Relaxed surfaces of Hf3AlC2 (P63/mmc)

Miller indices refer to the conventional cell with roughly a = 3.3 Å, c = 19.8 Å. A slab's termination, or an adsorbate's site, needn't be the most stable one. Unless it was free, the lattice is the bulk crystal's, which may come from another functional.

A (10-10) slab with Hf2 beyond the crystal's formula (Al8C16Hf26), relaxed in r2SCAN:
50
Lattice="3.2815 0 0 0 19.6137 0 0 0 26.3676" pbc="T T F"
Hf 0 9.881 7.668
Hf 0 19.54 7.668
C 1.641 11.227 8.446
C 1.641 18.194 8.446
Hf 1.641 2.504 8.451
Al 0 4.903 8.503
Hf 1.641 7.303 8.451
C 0 1.298 9.369
C 0 8.509 9.369
Hf 0 12.401 9.428
Hf 0 17.02 9.428
Hf 1.641 9.829 10.371
Hf 1.641 19.591 10.371
Al 1.641 14.71 10.495
Al 1.641 4.903 10.666
Hf 0 2.559 11.237
Hf 0 7.248 11.237
C 0 11.221 11.305
C 0 18.2 11.305
C 1.641 1.366 12.229
C 1.641 8.441 12.229
Hf 1.641 12.365 12.271
Hf 1.641 17.055 12.271
Hf 0 0 13.184
Al 0 4.903 13.184
Hf 0 9.807 13.184
Al 0 14.71 13.184
Hf 1.641 2.559 14.097
Hf 1.641 7.248 14.097
C 1.641 11.173 14.138
C 1.641 18.248 14.138
C 0 1.414 15.063
C 0 8.393 15.063
Hf 0 12.366 15.13
Hf 0 17.055 15.13
Al 1.641 14.71 15.701
Al 1.641 4.903 15.873
Hf 1.641 0.022 15.996
Hf 1.641 9.785 15.996
Hf 0 2.594 16.939
Hf 0 7.213 16.939
C 0 11.105 16.999
C 0 18.316 16.999
C 1.641 1.42 17.921
C 1.641 8.387 17.921
Hf 1.641 12.311 17.916
Al 0 14.71 17.864
Hf 1.641 17.11 17.916
Hf 0 0.074 18.7
Hf 0 9.733 18.7

A (10-10) slab with Al2Hf8 beyond the crystal's formula (Al18C32Hf56), relaxed in r2SCAN:
106
Lattice="3.2815 0 0 0 39.2275 0 0 0 28.2621" pbc="T T F"
Hf 0 12.515 7.654
Hf 0 16.893 7.652
Hf 1.641 9.923 8.51
Hf 1.641 19.488 8.516
Hf 1.641 29.509 8.614
Hf 1.641 39.15 8.613
Al 1.641 14.704 8.692
Hf 0 2.5 9.395
Al 1.641 4.896 9.427
Hf 0 7.29 9.372
C 0 11.21 9.401
C 0 18.198 9.398
Hf 0 22.136 9.39
Hf 0 26.922 9.409
C 0 30.854 9.389
C 0 37.806 9.393
Al 1.641 24.527 9.537
C 1.641 1.295 10.315
C 1.641 8.486 10.286
C 1.641 20.919 10.281
C 1.641 28.141 10.312
Hf 1.641 12.378 10.409
Hf 1.641 17.026 10.405
Hf 1.641 32.033 10.372
Hf 1.641 36.631 10.376
Hf 0 9.83 11.278
Al 0 14.703 11.318
Hf 0 19.575 11.278
Hf 0 29.462 11.317
Hf 0 39.203 11.319
Al 0 34.331 11.442
Al 0 4.899 11.588
Al 0 24.522 11.696
Hf 1.641 2.558 12.183
Hf 1.641 7.259 12.168
Hf 1.641 22.14 12.161
Hf 1.641 26.886 12.177
C 1.641 11.191 12.278
C 1.641 18.212 12.278
C 1.641 30.852 12.25
C 1.641 37.814 12.252
C 0 1.365 13.174
C 0 8.419 13.172
Hf 0 12.36 13.236
Hf 0 17.047 13.232
C 0 20.98 13.169
C 0 28.077 13.172
Hf 0 31.993 13.217
Hf 0 36.669 13.22
Hf 1.641 0 14.131
Al 1.641 4.895 14.122
Hf 1.641 9.793 14.135
Al 1.641 14.702 14.124
Hf 1.641 19.614 14.131
Al 1.641 24.526 14.138
Hf 1.641 29.435 14.127
Al 1.641 34.333 14.14
Hf 0 2.558 15.042
Hf 0 7.234 15.046
Hf 0 22.181 15.031
Hf 0 26.868 15.026
C 0 11.15 15.09
C 0 18.248 15.093
C 0 30.808 15.09
C 0 37.862 15.088
C 1.641 1.413 16.01
C 1.641 8.376 16.012
C 1.641 21.016 15.984
C 1.641 28.036 15.984
Hf 1.641 12.341 16.085
Hf 1.641 17.087 16.101
Hf 1.641 31.968 16.094
Hf 1.641 36.67 16.079
Al 0 14.705 16.566
Al 0 34.328 16.674
Al 0 4.896 16.82
Hf 0 0.024 16.944
Hf 0 9.765 16.946
Al 0 24.525 16.944
Hf 0 19.653 16.984
Hf 0 29.398 16.984
Hf 1.641 2.596 17.886
Hf 1.641 7.195 17.89
Hf 1.641 22.201 17.857
Hf 1.641 26.85 17.853
C 1.641 37.932 17.947
C 1.641 11.087 17.95
C 1.641 18.309 17.981
C 1.641 30.742 17.977
Al 1.641 14.701 18.725
Al 1.641 34.332 18.835
C 0 1.421 18.869
C 0 8.373 18.874
Hf 0 12.305 18.853
Hf 0 17.092 18.872
C 0 21.03 18.864
C 0 28.018 18.861
Hf 0 31.937 18.891
Hf 0 36.728 18.867
Hf 1.641 0.078 19.649
Hf 1.641 9.718 19.648
Al 1.641 24.524 19.571
Hf 1.641 19.74 19.746
Hf 1.641 29.304 19.752
Hf 0 22.334 20.611
Hf 0 26.712 20.608

A (10-10) slab with Al2Hf4 beyond the crystal's formula (Al18C32Hf52), relaxed in r2SCAN:
102
Lattice="6.5631 0 0 0 19.6137 0 0 0 26.3676" pbc="T T F"
Hf 0.021 9.874 7.66
Hf 3.324 9.874 7.66
Hf 0.021 19.547 7.66
Hf 3.324 19.547 7.66
Al 1.673 14.71 8.299
Hf 4.954 2.506 8.444
Al 0.031 4.903 8.381
Al 3.315 4.903 8.381
Hf 4.954 7.301 8.444
C 1.673 11.172 8.436
C 4.954 11.223 8.435
C 1.673 18.248 8.436
C 4.954 18.198 8.435
Hf 1.673 2.519 8.466
Hf 1.673 7.288 8.466
C 0.03 1.293 9.371
C 3.315 1.293 9.371
C 0.03 8.514 9.371
C 3.315 8.514 9.371
Hf 0.047 12.429 9.39
Hf 3.299 12.429 9.39
Hf 0.047 16.992 9.39
Hf 3.299 16.992 9.39
Hf 1.673 9.836 10.37
Hf 4.954 9.842 10.366
Hf 1.673 19.584 10.37
Hf 4.954 19.579 10.366
Al 4.954 14.71 10.51
Al 1.673 4.903 10.582
Al 4.954 4.903 10.562
Al 1.673 14.71 10.798
Hf 0.029 2.554 11.231
Hf 3.317 2.554 11.231
Hf 0.029 7.253 11.231
Hf 3.317 7.253 11.231
C 0.037 11.229 11.296
C 3.309 11.229 11.296
C 0.037 18.192 11.296
C 3.309 18.192 11.296
C 1.673 1.356 12.214
C 4.954 1.366 12.229
C 4.954 8.441 12.229
C 1.673 8.451 12.214
Hf 1.673 12.345 12.299
Hf 4.954 12.378 12.26
Hf 4.954 17.042 12.26
Hf 1.673 17.076 12.299
Al 0.013 4.903 13.14
Al 3.333 4.903 13.14
Hf 0.023 0 13.184
Hf 3.323 0 13.184
Hf 0.023 9.807 13.184
Hf 3.323 9.807 13.184
Al 0.013 14.71 13.228
Al 3.333 14.71 13.228
Hf 1.673 2.538 14.068
Hf 4.954 2.571 14.108
Hf 4.954 7.235 14.108
Hf 1.673 7.269 14.068
C 4.954 11.172 14.139
C 4.954 18.248 14.139
C 1.673 11.163 14.153
C 1.673 18.258 14.153
C 0.037 1.422 15.072
C 3.309 1.422 15.072
C 0.037 8.385 15.072
C 3.309 8.385 15.072
Hf 0.029 12.361 15.137
Hf 3.317 12.361 15.137
Hf 0.029 17.06 15.137
Hf 3.317 17.06 15.137
Al 1.673 4.903 15.569
Al 1.673 14.71 15.785
Al 4.954 14.71 15.806
Al 4.954 4.903 15.857
Hf 1.673 0.03 15.997
Hf 4.954 0.035 16.001
Hf 1.673 9.777 15.997
Hf 4.954 9.772 16.001
Hf 0.047 2.622 16.977
Hf 3.299 2.622 16.977
Hf 0.047 7.185 16.977
Hf 3.299 7.185 16.977
C 0.03 11.1 16.996
C 3.315 11.1 16.996
C 0.03 18.321 16.996
C 3.315 18.321 16.996
C 1.673 1.365 17.932
C 4.954 1.416 17.933
C 1.673 8.441 17.932
C 4.954 8.391 17.933
Hf 1.673 12.326 17.901
Hf 4.954 12.312 17.924
Hf 1.673 17.095 17.901
Hf 4.954 17.108 17.924
Al 0.031 14.71 17.986
Al 3.315 14.71 17.986
Al 1.673 4.903 18.068
Hf 0.021 0.067 18.708
Hf 3.324 0.067 18.708
Hf 0.021 9.74 18.708
Hf 3.324 9.74 18.708

A (10-10) slab with C4Hf10 beyond the crystal's formula (Al14C32Hf52), relaxed in r2SCAN:
98
Lattice="3.2815 0 0 0 39.2275 0 0 0 26.3676" pbc="T T F"
Hf 0 9.805 7.465
Hf 0 19.925 7.675
Hf 0 39.056 7.678
Hf 0 29.284 7.876
C 1.641 11.178 8.21
Hf 1.641 7.24 8.306
Hf 1.641 2.421 8.409
Al 0 4.832 8.444
C 1.641 18.526 8.352
C 1.641 37.72 8.479
Hf 1.641 22.415 8.582
C 1.641 30.65 8.611
Hf 1.641 26.764 8.675
C 0 8.465 9.195
Hf 0 12.373 9.164
Hf 0 17.289 9.26
C 0 1.233 9.352
C 0 21.212 9.465
Hf 0 36.562 9.48
C 0 27.93 9.613
Hf 0 31.851 9.567
Hf 1.641 9.811 10.163
Al 1.641 14.806 10.209
Hf 1.641 19.792 10.367
Hf 1.641 39.155 10.378
Al 1.641 4.876 10.603
Al 1.641 24.549 10.586
Hf 1.641 29.312 10.575
Al 1.641 34.233 10.576
Hf 0 7.245 11.094
C 0 11.229 11.056
Hf 0 2.531 11.194
C 0 18.337 11.203
C 0 37.774 11.333
Hf 0 22.273 11.444
Hf 0 26.785 11.54
C 0 30.733 11.475
Hf 1.641 12.397 11.985
C 1.641 8.463 12.057
Hf 1.641 17.127 12.078
C 1.641 1.353 12.208
C 1.641 21.045 12.332
Hf 1.641 36.641 12.317
Hf 1.641 31.908 12.408
C 1.641 27.978 12.48
Al 0 14.742 12.899
Hf 0 9.849 12.968
Al 0 4.932 13.11
Hf 0 0 13.184
Hf 0 19.614 13.184
Al 0 34.295 13.257
Hf 0 29.379 13.399
Al 0 24.486 13.469
C 1.641 11.249 13.887
Hf 1.641 7.319 13.96
C 1.641 18.183 14.036
Hf 1.641 2.587 14.051
C 1.641 37.874 14.159
Hf 1.641 22.1 14.29
C 1.641 30.764 14.31
Hf 1.641 26.83 14.382
Hf 0 12.442 14.828
C 0 8.494 14.893
Hf 0 16.954 14.924
C 0 1.454 15.035
C 0 20.891 15.165
Hf 0 36.696 15.173
C 0 27.999 15.311
Hf 0 31.982 15.273
Al 1.641 4.995 15.791
Hf 1.641 9.915 15.793
Al 1.641 14.679 15.782
Al 1.641 34.351 15.765
Hf 1.641 0.072 15.99
Hf 1.641 19.435 16
Al 1.641 24.422 16.158
Hf 1.641 29.416 16.204
Hf 0 7.376 16.801
C 0 11.297 16.754
Hf 0 2.666 16.888
C 0 18.015 16.902
C 0 37.995 17.015
Hf 0 21.938 17.108
Hf 0 26.855 17.204
C 0 30.762 17.173
Hf 1.641 12.464 17.693
C 1.641 8.577 17.756
Hf 1.641 16.812 17.786
C 1.641 1.508 17.888
Al 0 34.396 17.923
C 1.641 20.702 18.016
Hf 1.641 36.806 17.958
Hf 1.641 31.987 18.062
C 1.641 28.05 18.157
Hf 0 9.944 18.491
Hf 0 0.172 18.69
Hf 0 19.302 18.693
Hf 0 29.423 18.902

A (10-10) slab with Al2Hf2 beyond the crystal's formula (Al10C16Hf26), relaxed in r2SCAN:
52
Lattice="3.2815 0 0 0 19.6137 0 0 0 26.3676" pbc="T T F"
Hf 3.218 9.844 7.65
Hf 3.218 19.576 7.65
Al 1.578 14.71 8.141
Al 3.218 4.903 8.26
C 1.578 11.139 8.407
C 1.578 18.282 8.407
Hf 1.578 2.535 8.466
Hf 1.578 7.272 8.466
Hf 3.218 12.416 9.336
Hf 3.218 17.004 9.336
C 3.218 1.317 9.375
C 3.218 8.489 9.375
Hf 1.578 9.834 10.362
Hf 1.578 19.587 10.362
Al 1.578 4.903 10.48
Al 1.578 14.71 10.693
Hf 3.218 2.566 11.246
Hf 3.218 7.241 11.246
C 3.218 11.224 11.284
C 3.218 18.197 11.284
C 1.578 1.367 12.225
C 1.578 8.44 12.225
Hf 1.578 12.351 12.269
Hf 1.578 17.07 12.269
Al 3.218 4.903 13.138
Hf 3.218 0 13.184
Hf 3.218 9.807 13.184
Al 3.218 14.71 13.23
Hf 1.578 2.544 14.099
Hf 1.578 7.263 14.099
C 1.578 11.174 14.142
C 1.578 18.246 14.142
C 3.218 1.417 15.083
C 3.218 8.39 15.083
Hf 3.218 12.373 15.121
Hf 3.218 17.048 15.121
Al 1.578 4.903 15.674
Al 1.578 14.71 15.888
Hf 1.578 0.027 16.006
Hf 1.578 9.78 16.006
Hf 3.218 2.609 17.032
Hf 3.218 7.197 17.032
C 3.218 11.124 16.993
C 3.218 18.296 16.993
Hf 1.578 12.341 17.902
Hf 1.578 17.079 17.902
C 1.578 1.332 17.961
C 1.578 8.475 17.961
Al 3.218 14.71 18.107
Al 1.578 4.903 18.227
Hf 3.218 0.038 18.718
Hf 3.218 9.769 18.718

A (10-10) slab with C4Hf10 beyond the crystal's formula (Al14C32Hf52), relaxed in r2SCAN:
98
Lattice="6.5631 0 0 0 19.6137 0 0 0 26.3676" pbc="T T F"
Hf 0 9.827 7.67
Hf 3.282 9.842 7.67
Hf 0 19.594 7.67
Hf 3.282 19.579 7.67
Al 3.282 4.903 8.362
C 1.642 11.184 8.434
C 4.921 11.184 8.434
C 1.642 18.237 8.434
C 4.921 18.237 8.434
Hf 1.649 2.522 8.46
Hf 4.915 2.522 8.46
Hf 1.649 7.285 8.46
Hf 4.915 7.285 8.46
C 0 1.346 9.387
C 3.282 1.354 9.377
C 0 8.461 9.387
C 3.282 8.453 9.377
Hf 0 12.361 9.409
Hf 3.282 12.362 9.413
Hf 0 17.06 9.409
Hf 3.282 17.058 9.413
Al 1.418 4.903 10.285
Al 5.145 4.903 10.285
Hf 1.644 0.011 10.373
Hf 4.919 0.011 10.373
Hf 1.644 9.796 10.373
Hf 4.919 9.796 10.373
Al 1.632 14.71 10.47
Al 4.931 14.71 10.47
Hf 0 2.551 11.281
Hf 3.282 2.62 11.251
Hf 3.282 7.187 11.251
Hf 0 7.256 11.281
C 0 11.196 11.289
C 3.282 11.195 11.292
C 0 18.224 11.289
C 3.282 18.226 11.292
C 1.652 1.394 12.24
C 4.911 1.394 12.24
C 1.652 8.412 12.24
C 4.911 8.412 12.24
Hf 1.64 12.352 12.236
Hf 4.923 12.352 12.236
Hf 1.64 17.069 12.236
Hf 4.923 17.069 12.236
Al 3.282 14.71 13.075
Hf 0 0 13.184
Hf 3.282 0 13.184
Al 0 4.903 13.195
Hf 0 9.807 13.184
Hf 3.282 9.807 13.184
Al 0 14.71 13.172
Al 3.282 4.903 13.293
Hf 1.64 2.545 14.132
Hf 4.923 2.545 14.132
Hf 1.64 7.262 14.132
Hf 4.923 7.262 14.132
C 1.652 11.201 14.127
C 4.911 11.201 14.127
C 1.652 18.219 14.127
C 4.911 18.219 14.127
C 0 1.389 15.078
C 3.282 1.388 15.075
C 0 8.418 15.078
C 3.282 8.419 15.075
Hf 0 12.358 15.087
Hf 3.282 12.427 15.117
Hf 3.282 16.994 15.117
Hf 0 17.063 15.087
Al 1.632 4.903 15.898
Al 4.931 4.903 15.898
Hf 1.644 9.818 15.995
Hf 4.919 9.818 15.995
Hf 1.644 19.603 15.995
Hf 4.919 19.603 15.995
Al 1.418 14.71 16.083
Al 5.145 14.71 16.083
Hf 0 2.554 16.958
Hf 3.282 2.556 16.954
Hf 0 7.253 16.958
Hf 3.282 7.251 16.954
C 0 11.153 16.981
C 3.282 11.161 16.99
C 0 18.268 16.981
C 3.282 18.26 16.99
C 1.642 1.377 17.934
C 4.921 1.377 17.934
C 1.642 8.43 17.934
C 4.921 8.43 17.934
Hf 1.649 12.329 17.907
Hf 4.915 12.329 17.907
Hf 1.649 17.092 17.907
Hf 4.915 17.092 17.907
Al 3.282 14.71 18.006
Hf 0 0.02 18.698
Hf 3.282 0.035 18.697
Hf 0 9.787 18.698
Hf 3.282 9.772 18.697

A (10-10) slab with Al2Hf4 beyond the crystal's formula (Al18C32Hf52), relaxed in r2SCAN:
102
Lattice="3.2815 0 0 0 39.2275 0 0 0 26.3676" pbc="T T F"
Hf 0 9.669 7.452
Hf 0 19.85 7.663
Hf 0 39.006 7.661
Al 0 14.768 7.862
Hf 0 29.532 7.861
C 1.641 10.994 8.213
Al 0 4.753 8.333
Hf 1.641 7.132 8.304
Hf 1.641 2.371 8.382
C 1.641 18.507 8.383
C 1.641 37.687 8.477
Hf 1.641 22.337 8.59
Al 0 24.662 8.575
C 1.641 30.873 8.633
Hf 1.641 26.988 8.664
Hf 0 12.233 9.129
C 0 8.362 9.2
C 0 1.191 9.33
Hf 0 17.24 9.251
C 0 21.099 9.46
Hf 0 36.541 9.492
C 0 28.18 9.586
Hf 0 32.051 9.602
Hf 1.641 9.71 10.171
Al 1.641 14.722 10.236
Hf 1.641 19.73 10.385
Hf 1.641 39.129 10.366
Al 1.641 4.81 10.502
Hf 1.641 29.492 10.575
Al 1.641 34.316 10.637
Al 1.641 24.609 10.755
Hf 0 7.15 11.084
C 0 11.137 11.084
Hf 0 2.496 11.167
C 0 18.28 11.241
C 0 37.774 11.339
Hf 0 22.271 11.379
Hf 0 26.918 11.461
C 0 30.878 11.491
C 1.641 8.361 12.047
Hf 1.641 12.303 12.026
Hf 1.641 17.076 12.129
C 1.641 1.334 12.189
C 1.641 21.037 12.311
Hf 1.641 36.663 12.339
Hf 1.641 32.03 12.438
C 1.641 28.104 12.453
Al 0 4.859 13.047
Hf 0 9.746 12.982
Al 0 14.669 12.989
Hf 0 0 13.184
Hf 0 19.614 13.184
Al 0 34.368 13.32
Al 0 24.559 13.379
Hf 0 29.482 13.385
Hf 1.641 7.198 13.929
C 1.641 11.123 13.915
Hf 1.641 2.565 14.029
C 1.641 18.19 14.057
Hf 1.641 22.151 14.239
C 1.641 37.894 14.179
Hf 1.641 26.925 14.342
C 1.641 30.866 14.321
C 0 8.35 14.876
Hf 0 12.31 14.906
C 0 1.453 15.029
Hf 0 16.956 14.989
C 0 20.948 15.127
Hf 0 36.732 15.2
C 0 28.091 15.283
Hf 0 32.078 15.284
Al 1.641 14.619 15.612
Al 1.641 4.912 15.73
Hf 1.641 9.735 15.793
Al 1.641 34.418 15.866
Hf 1.641 0.098 16.001
Hf 1.641 19.497 15.983
Al 1.641 24.505 16.131
Hf 1.641 29.517 16.197
Hf 0 7.176 16.765
C 0 11.047 16.782
Hf 0 2.687 16.875
C 0 18.129 16.907
C 0 38.036 17.038
Hf 0 21.987 17.116
Hf 0 26.995 17.238
C 0 30.866 17.168
C 1.641 8.355 17.735
Hf 1.641 12.239 17.703
Al 0 14.566 17.793
Hf 1.641 16.89 17.778
C 1.641 1.54 17.891
C 1.641 20.72 17.985
Al 0 34.474 18.034
Hf 1.641 36.856 17.985
Hf 1.641 32.096 18.064
C 1.641 28.233 18.155
Hf 0 9.696 18.506
Al 0 24.46 18.506
Hf 0 0.221 18.706
Hf 0 19.377 18.705
Hf 0 29.558 18.915

A (10-10) slab with Al4Hf6 beyond the crystal's formula (Al10C12Hf24), relaxed in r2SCAN:
46
Lattice="3.2815 0 0 0 19.6137 0 0 0 29.2094" pbc="T T F"
Al 1.641 14.71 8.172
Hf 0 12.665 9.519
Hf 0 16.755 9.519
Hf 1.641 9.944 10.398
Hf 1.641 19.476 10.398
Al 1.641 14.71 10.794
Al 1.641 4.903 11.058
Hf 0 2.492 11.239
Hf 0 7.314 11.239
C 0 11.239 11.276
C 0 18.181 11.276
C 1.641 1.298 12.156
C 1.641 8.509 12.156
Hf 1.641 12.372 12.343
Hf 1.641 17.049 12.343
Hf 0 9.835 13.18
Hf 0 19.585 13.18
Al 0 4.903 13.273
Al 0 14.71 13.287
Hf 1.641 2.547 14.026
Hf 1.641 7.26 14.026
C 1.641 11.185 14.185
C 1.641 18.236 14.185
C 0 1.378 15.024
C 0 8.429 15.024
Hf 0 12.354 15.184
Hf 0 17.067 15.184
Al 1.641 4.903 15.922
Al 1.641 14.71 15.937
Hf 1.641 0.029 16.03
Hf 1.641 9.778 16.03
Hf 0 2.565 16.866
Hf 0 7.242 16.866
C 0 11.105 17.054
C 0 18.316 17.054
C 1.641 1.432 17.933
C 1.641 8.375 17.933
Hf 1.641 12.299 17.971
Hf 1.641 17.121 17.971
Al 0 14.71 18.151
Al 0 4.903 18.415
Hf 0 0.138 18.812
Hf 0 9.669 18.812
Hf 1.641 2.858 19.691
Hf 1.641 6.949 19.691
Al 0 4.903 21.037

A (10-10) slab with Hf8 beyond the crystal's formula (Al16C32Hf56), relaxed in r2SCAN:
104
Lattice="3.2815 0 0 0 39.2275 0 0 0 28.2621" pbc="T T F"
Hf 0 16.717 7.734
Hf 0 12.312 7.838
Hf 1.641 29.431 8.373
Hf 1.641 19.342 8.529
Hf 1.641 0.337 8.623
Hf 1.641 9.739 8.741
Al 1.641 14.539 8.826
C 0 30.804 9.114
Hf 0 26.853 9.223
Hf 0 22.024 9.332
C 0 38.163 9.294
C 0 18.073 9.441
Al 1.641 24.441 9.431
Hf 0 2.824 9.541
Hf 0 7.155 9.641
C 0 11.045 9.612
C 1.641 28.092 10.097
Hf 1.641 32.003 10.072
Hf 1.641 36.921 10.196
C 1.641 20.826 10.251
C 1.641 1.617 10.42
Hf 1.641 16.925 10.476
C 1.641 8.297 10.561
Hf 1.641 12.232 10.592
Hf 0 29.44 11.068
Al 0 34.434 11.127
Hf 0 0.192 11.316
Hf 0 19.502 11.283
Al 0 14.605 11.442
Hf 0 9.712 11.515
Al 0 4.946 11.557
Al 0 24.485 11.593
Hf 1.641 26.877 11.991
C 1.641 30.857 11.963
Hf 1.641 22.098 12.099
C 1.641 37.959 12.144
C 1.641 18.161 12.317
Hf 1.641 2.67 12.404
Hf 1.641 7.19 12.509
C 1.641 11.097 12.492
Hf 0 32.021 12.895
C 0 28.094 12.957
Hf 0 36.745 13.016
C 0 20.96 13.136
C 0 1.433 13.285
Hf 0 17.017 13.298
Hf 0 12.293 13.417
C 0 8.353 13.461
Al 1.641 34.362 13.827
Hf 1.641 29.471 13.87
Al 1.641 24.551 14.027
Hf 1.641 0 14.131
Hf 1.641 19.614 14.131
Al 1.641 14.676 14.235
Al 1.641 4.866 14.435
Hf 1.641 9.757 14.392
Hf 0 26.934 14.845
C 0 30.875 14.802
Hf 0 22.211 14.964
C 0 37.794 14.977
C 0 18.268 15.126
Hf 0 2.483 15.247
C 0 11.133 15.305
Hf 0 7.206 15.368
C 1.641 28.13 15.77
Hf 1.641 32.038 15.753
C 1.641 21.066 15.945
Hf 1.641 36.557 15.858
C 1.641 1.268 16.118
Hf 1.641 17.129 16.163
C 1.641 8.37 16.299
Hf 1.641 12.35 16.271
Al 0 14.743 16.669
Hf 0 29.516 16.747
Al 0 34.282 16.706
Al 0 24.623 16.82
Hf 0 39.035 16.946
Hf 0 19.725 16.979
Al 0 4.793 17.135
Hf 0 9.787 17.194
Hf 1.641 26.995 17.67
C 1.641 30.931 17.701
Hf 1.641 22.303 17.786
C 1.641 37.611 17.843
C 1.641 18.401 18.011
Hf 1.641 2.306 18.066
Hf 1.641 7.225 18.191
C 1.641 11.135 18.165
Hf 0 32.072 18.622
C 0 28.183 18.65
Hf 0 36.404 18.722
Al 1.641 14.787 18.831
C 0 21.154 18.821
Hf 0 17.203 18.93
C 0 1.064 18.968
Hf 0 12.374 19.039
C 0 8.424 19.148
Al 1.641 24.688 19.436
Hf 1.641 29.488 19.521
Hf 1.641 38.89 19.639
Hf 1.641 19.885 19.733
Hf 1.641 9.796 19.89
Hf 0 26.916 20.424
Hf 0 22.511 20.528

A (10-10) slab with C4Hf8 beyond the crystal's formula (Al6C16Hf26), relaxed in r2SCAN:
48
Lattice="3.2815 0 0 0 19.6137 0 0 0 26.3676" pbc="T T F"
Hf 0 0.182 7.676
Hf 0 9.625 7.676
C 1.641 11.011 8.384
C 1.641 18.41 8.384
Hf 1.641 2.688 8.52
Hf 1.641 7.118 8.52
Hf 0 12.226 9.319
Hf 0 17.195 9.319
C 0 1.511 9.436
C 0 8.296 9.436
Al 1.641 14.71 10.319
Hf 1.641 0.113 10.369
Hf 1.641 9.694 10.369
Al 1.641 4.903 10.456
C 0 11.135 11.237
C 0 18.286 11.237
Hf 0 2.628 11.383
Hf 0 7.178 11.383
Hf 1.641 12.327 12.137
Hf 1.641 17.093 12.137
C 1.641 1.417 12.3
C 1.641 8.39 12.3
Al 0 14.71 13.005
Hf 0 0 13.184
Hf 0 9.807 13.184
Al 0 4.903 13.362
C 1.641 11.224 14.068
C 1.641 18.196 14.068
Hf 1.641 2.52 14.23
Hf 1.641 7.286 14.23
Hf 0 12.435 14.985
Hf 0 16.985 14.985
C 0 1.328 15.131
C 0 8.479 15.131
Al 1.641 14.71 15.911
Al 1.641 4.903 16.048
Hf 1.641 9.92 15.998
Hf 1.641 19.501 15.998
C 0 11.318 16.932
C 0 18.103 16.932
Hf 0 2.419 17.049
Hf 0 7.388 17.049
Hf 1.641 12.495 17.847
Hf 1.641 16.925 17.847
C 1.641 1.204 17.984
C 1.641 8.603 17.984
Hf 0 9.989 18.692
Hf 0 19.432 18.692
